Relaxed surfaces of Ti4Sc7N12 (P-1)

Miller indices refer to the conventional cell with roughly a = 6.2 Å, b = 5.4 Å, c = 8.1 Å, alpha = 96.4°, beta = 100.4°, gamma = 106.8°. A slab's termination, or an adsorbate's site, needn't be the most stable one. Unless it was free, the lattice is the bulk crystal's, which may come from another functional.

A (21-2) slab (60 N, 35 Sc and 20 Ti atoms), relaxed in PBEsol:
115
Lattice="9.2719 0 0 3.0404 12.3369 0 0 0 23.9013" pbc="T T F"
N 6.07 9.222 7.417
N 0.03 0.043 7.65
N 3.114 0.035 7.616
Sc 7.731 1.638 7.584
N 5.968 2.917 7.629
N 9.48 2.913 7.592
N 3.104 2.989 7.639
Sc 1.496 4.628 7.59
Sc 4.683 4.657 7.603
N 5.952 6.386 7.63
Sc 7.705 7.664 7.569
N 3.043 9.218 7.641
N 9.283 9.242 7.612
Sc 4.613 10.802 7.628
Sc 10.776 10.813 7.644
N 6.157 0.039 7.702
Ti 1.559 1.554 7.74
N 3.051 6.251 7.706
N 9.461 6.336 7.706
Sc 7.648 10.765 7.666
Ti 4.627 1.561 7.799
Ti 10.867 7.697 7.81
Ti 4.696 7.819 7.8
N 1.507 1.515 9.641
N 7.741 1.55 9.737
Sc 9.273 3.126 9.75
N 1.572 4.674 9.736
Sc 6.209 6.233 9.738
Ti 9.198 6.153 9.702
N 7.859 7.585 9.712
N 4.517 7.654 9.746
N 10.837 7.682 9.744
Ti 0.034 0.05 9.8
N 4.667 1.54 9.755
Sc 6.228 3.174 9.751
N 4.609 4.688 9.782
Ti 3.119 6.158 9.791
Sc 3.1 9.316 9.82
Sc 9.189 9.265 9.773
N 7.836 10.928 9.804
N 10.773 10.896 9.794
N 4.449 10.972 9.768
Sc 6.128 12.297 9.826
Ti 9.253 12.325 9.783
Sc 3.069 3.083 9.851
N 7.771 4.705 9.917
N 9.241 6.163 11.799
Sc 7.77 1.61 11.934
Ti 7.821 4.732 11.949
N 3.131 6.188 11.893
Sc 4.683 7.81 11.926
N 9.277 9.318 11.942
Sc 4.642 10.87 11.939
Ti 10.782 10.86 11.938
N 6.313 12.224 11.947
N 9.282 12.322 11.91
N 12.204 12.276 11.873
Sc 4.653 1.563 11.967
N 3.26 3.234 12.028
N 6.182 3.188 11.991
N 9.151 3.286 11.955
Sc 1.549 4.64 11.962
Ti 4.682 4.65 11.964
N 6.186 6.192 11.959
Sc 10.781 7.7 11.975
Sc 7.732 7.755 11.951
N 3.061 9.322 12.008
Ti 7.643 10.778 11.953
N 6.222 9.347 12.102
N 7.692 10.805 13.985
Sc 0.082 0.09 14.051
N 7.756 1.633 14.146
Ti 3.117 3.123 14.101
Ti 6.211 3.184 14.118
Sc 9.335 3.213 14.075
N 1.742 4.538 14.134
N 4.69 4.614 14.107
N 7.628 4.582 14.098
Sc 3.092 6.194 14.082
Sc 6.275 6.244 14.129
Ti 3.073 9.351 14.11
N 10.854 10.822 14.119
Sc 3.15 0.047 14.151
N 4.682 1.623 14.164
N 4.627 7.828 14.157
N 7.605 7.925 14.189
N 10.946 7.856 14.155
Sc 9.254 9.277 14.163
Ti 6.266 9.357 14.199
N 4.62 10.836 14.165
Sc 9.236 12.336 14.15
N 1.644 1.658 14.261
Ti 7.796 1.612 16.102
Ti 10.768 7.69 16.101
Ti 4.596 7.813 16.091
Ti 1.592 1.619 16.161
N 6.266 3.134 16.2
Sc 7.816 4.745 16.235
N 6.002 9.174 16.196
N 3.141 9.259 16.195
N 0.047 0.184 16.263
N 2.943 0.26 16.309
N 6.455 0.256 16.272
Sc 4.692 1.535 16.317
N 3.122 3.13 16.252
N 9.309 3.138 16.285
Sc 1.578 4.708 16.273
Sc 4.687 4.697 16.258
N 3.148 6.292 16.26
N 6.18 6.268 16.289
Sc 7.759 7.846 16.332
N 9.512 9.124 16.271
Sc 4.696 10.882 16.311
Sc 10.78 10.853 16.298
N 9.394 6.288 16.484

A (013) slab (60 N, 35 Sc and 20 Ti atoms), relaxed in PBEsol:
115
Lattice="6.1695 0 0 -2.9922 18.5234 0 0 0 23.9905" pbc="T T F"
N 3.093 18.508 7.447
Sc 1.548 1.578 7.625
Sc 4.668 4.614 7.585
N 3.293 6.4 7.647
Sc 1.584 7.681 7.606
N -0.158 2.872 7.676
N -0.114 6.389 7.671
N 0.032 9.313 7.692
N 3.145 9.313 7.739
Sc -1.494 10.84 7.688
Sc 1.59 10.839 7.663
N 0.045 12.454 7.65
N 3.133 12.456 7.659
N 0.025 15.318 7.689
N 3.152 15.327 7.674
Sc -1.535 17.027 7.725
Sc 1.602 17.006 7.664
N 0.062 18.486 7.679
N 3.25 2.932 7.772
Ti 4.674 7.708 7.793
Ti -1.486 13.928 7.844
Ti 1.581 13.907 7.805
Ti 4.73 1.479 7.851
Ti 3.094 3.092 9.662
N 1.565 13.904 9.666
Sc 3.053 0.006 9.817
N 4.563 1.631 9.799
N 1.695 1.706 9.786
Sc 0.062 3.086 9.766
N 4.644 4.623 9.766
Sc 0.069 6.136 9.76
Sc 3.104 6.145 9.756
N 1.589 7.787 9.765
N 4.672 7.782 9.771
Ti 0.061 9.267 9.815
Ti 3.119 9.275 9.802
N 1.603 10.748 9.801
N -1.502 10.75 9.825
N -1.471 13.898 9.786
N 1.474 16.829 9.8
Sc 0.073 12.334 9.889
Sc 3.117 12.34 9.911
Ti 0.083 15.473 9.913
Sc 3.123 15.477 9.881
N -1.376 16.874 9.875
N 1.615 4.618 10.022
N 0.009 9.256 11.797
N 3.166 9.239 11.937
N 0.001 15.541 11.927
Ti -1.472 17.002 11.949
Sc 4.678 1.542 11.951
Sc 1.56 1.556 11.961
N 0.026 3.137 11.997
N 3.131 3.158 12.001
Ti 1.617 4.632 11.965
Ti 4.632 4.609 12.025
N 0.053 6.104 11.994
N 3.118 6.083 11.99
Sc 1.571 7.699 12.039
Sc 4.689 7.685 12.03
Ti -1.44 10.763 12.042
Sc 1.592 10.769 12.038
N -0.06 12.173 11.996
Sc -1.456 13.882 11.995
N 3.317 15.591 11.995
Sc 1.665 16.995 11.953
N 3.083 0.002 12.053
N 3.256 12.223 12.064
N -2.922 18.509 12.193
N 4.634 4.623 13.968
N -1.537 10.89 14.116
Sc 0.134 12.288 14.109
Ti 3.173 12.292 14.077
Sc 0.14 15.424 14.08
Sc 3.184 15.43 14.101
N 1.577 1.459 14.22
N 4.66 1.454 14.225
Sc 0.011 3.104 14.231
Sc 3.145 3.096 14.235
N 1.605 4.618 14.224
Sc 0.018 6.155 14.225
N 4.554 7.534 14.205
N 1.686 7.61 14.192
Sc 3.196 9.235 14.173
N 1.783 10.936 14.191
N -1.442 13.867 14.204
N -1.41 17.014 14.166
N 1.654 17.016 14.189
Ti -2.974 18.497 14.175
Ti 0.138 18.489 14.188
Ti 3.155 6.149 14.328
N 1.692 13.861 14.325
Ti 1.519 7.762 16.14
Ti -1.426 13.836 16.147
Ti 1.575 1.533 16.198
N 2.999 6.309 16.219
Ti 1.675 13.858 16.185
N 2.956 2.841 16.344
N 0.193 2.852 16.319
N 0.238 6.368 16.314
N 3.194 9.278 16.311
Sc -1.378 10.737 16.265
Sc 1.654 10.758 16.327
N 0.105 12.437 16.317
N 3.232 12.447 16.301
N 0.124 15.309 16.332
N 3.212 15.31 16.34
Sc -1.419 16.924 16.302
Sc 1.667 16.925 16.328
N -2.945 18.452 16.299
N 0.112 18.451 16.251
Sc 4.665 1.56 16.384
Sc 1.581 4.627 16.406
Sc 4.701 7.663 16.365
N 0.164 9.257 16.544

A (2-21) slab (60 N, 35 Sc and 20 Ti atoms), relaxed in PBEsol:
115
Lattice="6.902 0 0 -1.2555 16.4897 0 0 0 24.0962" pbc="T T F"
N 3.529 10.309 7.358
N 5.071 0.646 7.724
N 0.498 2.017 7.717
N 3.611 3.633 7.685
Sc 1.446 4.008 7.658
N 6.209 4.792 7.672
Sc 0.041 6.82 7.721
N 4.893 7.511 7.708
Sc 2.857 8.262 7.699
Sc 5.538 9.642 7.69
Sc 1.498 10.989 7.68
N -0.619 11.719 7.742
Sc 4.217 12.342 7.7
N 2.082 13.08 7.725
Sc 2.838 15.199 7.707
Ti 5.496 2.639 7.783
N 2.178 6.132 7.757
N 0.771 8.917 7.78
N 4.975 14.442 7.807
N 0.664 15.587 7.76
Ti 0.054 0.06 7.862
Ti 4.188 5.441 7.852
Ti 0.077 13.762 7.901
N 5.521 2.716 9.657
N 1.416 4.115 9.823
N 4.151 5.483 9.819
N 2.721 8.092 9.838
Ti 0.828 8.986 9.796
N 5.751 9.624 9.824
N 1.315 10.945 9.824
N 4.314 12.502 9.832
N 0.055 13.715 9.835
N -1.246 16.47 9.84
Sc 4.82 0.699 9.909
Sc 0.721 2.058 9.884
Sc 3.471 3.362 9.857
Sc 6.256 4.755 9.887
Ti 2.092 6.193 9.85
N 0.108 6.867 9.874
Sc 4.894 7.625 9.869
Ti -0.654 11.58 9.853
Sc 2.191 12.968 9.876
Ti 4.88 14.385 9.875
N 2.921 15.089 9.881
Sc 0.845 15.812 9.899
N 2.787 1.348 10.104
N -0.614 11.661 11.824
Ti 2.805 1.405 12.041
N 3.325 3.407 12.033
N 6.348 4.957 12.012
Sc 4.189 5.423 12.023
N 2.079 6.155 11.966
Ti 0.066 6.849 11.999
Sc 2.845 8.258 12.015
N 0.764 8.89 12.004
Sc 5.59 9.646 12.048
Sc 1.465 10.974 12.048
Sc 4.241 12.302 12.048
N 4.894 14.416 12.023
Sc 6.898 0.035 12.073
N 4.739 0.501 12.084
N 0.86 2.051 12.064
Ti 1.38 4.053 12.055
N 4.937 7.532 12.073
N 2.166 13.057 12.092
Sc 0.084 13.69 12.081
Ti 2.864 15.098 12.097
N 0.851 15.793 12.13
N 3.543 10.286 12.272
N 1.398 4.11 13.992
Sc 4.831 0.703 14.209
Sc 0.714 2.096 14.239
Sc 3.464 3.399 14.213
Sc 6.267 4.759 14.187
Sc 2.085 6.135 14.198
N 0.008 6.859 14.216
Ti 4.951 7.562 14.221
Sc 0.738 8.979 14.22
Ti 3.583 10.367 14.243
Sc 4.937 14.323 14.227
N 2.822 15.081 14.222
Ti 0.837 15.754 14.246
N 2.769 1.343 14.273
N 4.175 5.477 14.256
N 2.875 8.232 14.261
N 5.517 9.446 14.265
N 1.614 11.002 14.272
N 4.08 12.324 14.272
Ti 2.101 12.961 14.3
N 0.209 13.855 14.259
N -1.222 16.464 14.277
N 5.566 2.741 14.439
Ti 6.899 0.017 16.244
Ti 4.131 5.398 16.234
Ti 2.853 8.186 16.196
Ti 5.591 2.819 16.313
N 2.265 6.36 16.336
N 4.857 7.505 16.289
N 2.158 13.03 16.316
N 0.751 15.815 16.339
N 4.878 0.666 16.424
Sc 2.739 1.449 16.438
N 0.574 1.825 16.411
N 3.687 3.441 16.379
N 6.016 4.811 16.373
Sc 0.092 6.749 16.389
N 0.847 8.867 16.371
Sc 5.614 9.605 16.397
N 3.548 10.228 16.354
Sc 1.431 10.958 16.416
Sc 4.294 12.305 16.406
Sc 0.072 13.685 16.397
N 4.939 14.436 16.388
Sc 2.888 15.127 16.375
N -0.6 11.638 16.739

A (1-10) slab (36 N, 21 Sc and 12 Ti atoms), relaxed in PBEsol:
69
Lattice="6.902 0 0 -2.0136 7.8727 0 0 0 28.2894" pbc="T T F"
N 4.555 1 7.413
Ti 2.84 1.656 7.737
N 0.867 2.274 7.868
Sc 5.635 2.641 7.975
N 3.423 3.376 8.294
Ti 1.361 3.965 8.661
N -0.591 4.603 8.714
Sc 4.187 5.241 8.889
N 2.101 5.855 9.041
Sc 4.813 0.041 9.272
Sc 0.053 6.546 9.302
N 2.754 0.776 9.432
N 4.915 7.172 9.498
Sc 0.708 1.303 9.868
N 5.552 2.049 10.1
Sc 3.497 2.624 10.4
N 1.36 3.361 10.515
Ti -0.698 3.998 10.797
N 4.232 4.657 10.949
Sc 2.129 5.426 11.171
N -0.051 5.847 11.268
Ti 4.916 6.728 11.478
N 2.991 7.328 11.659
N 0.545 0.731 12
Ti 5.495 1.297 12.196
N 3.566 2.224 12.453
Sc 1.407 2.675 12.597
N -0.691 3.409 12.747
Ti 4.177 4.05 13.015
N 2.16 4.695 13.236
Sc 0.069 5.408 13.398
N 4.888 6.022 13.55
Sc 2.822 6.734 13.809
Sc 0.707 0.142 14.145
N 5.533 0.867 14.108
N 0.768 7.29 14.181
Sc 3.48 1.424 14.48
N 1.414 2.135 14.74
Sc -0.67 2.75 14.891
N 4.141 3.462 15.054
Ti 2.124 4.108 15.274
N 0.091 4.749 15.543
Sc 4.894 5.483 15.692
N 2.736 5.934 15.837
Ti 0.806 6.861 16.094
N -1.145 7.426 16.29
N 3.31 0.829 16.63
Ti 1.385 1.429 16.811
N -0.549 2.311 17.022
Sc 4.172 2.731 17.118
N 2.07 3.5 17.34
Ti 0.098 4.16 17.492
N 4.941 4.797 17.774
Sc 2.804 5.533 17.89
N 0.75 6.108 18.189
Sc -1.308 6.855 18.421
N 1.386 0.986 18.792
N 3.547 7.381 18.857
Sc 3.503 0.244 19.018
Sc 6.248 1.612 18.988
N 4.201 2.302 19.248
Sc 2.115 2.917 19.401
N -0.01 3.554 19.576
Ti 4.941 4.192 19.629
N 2.878 4.782 19.996
Sc 0.667 5.516 20.314
N -1.467 5.884 20.421
Ti 3.462 6.502 20.552
N 1.746 7.158 20.876
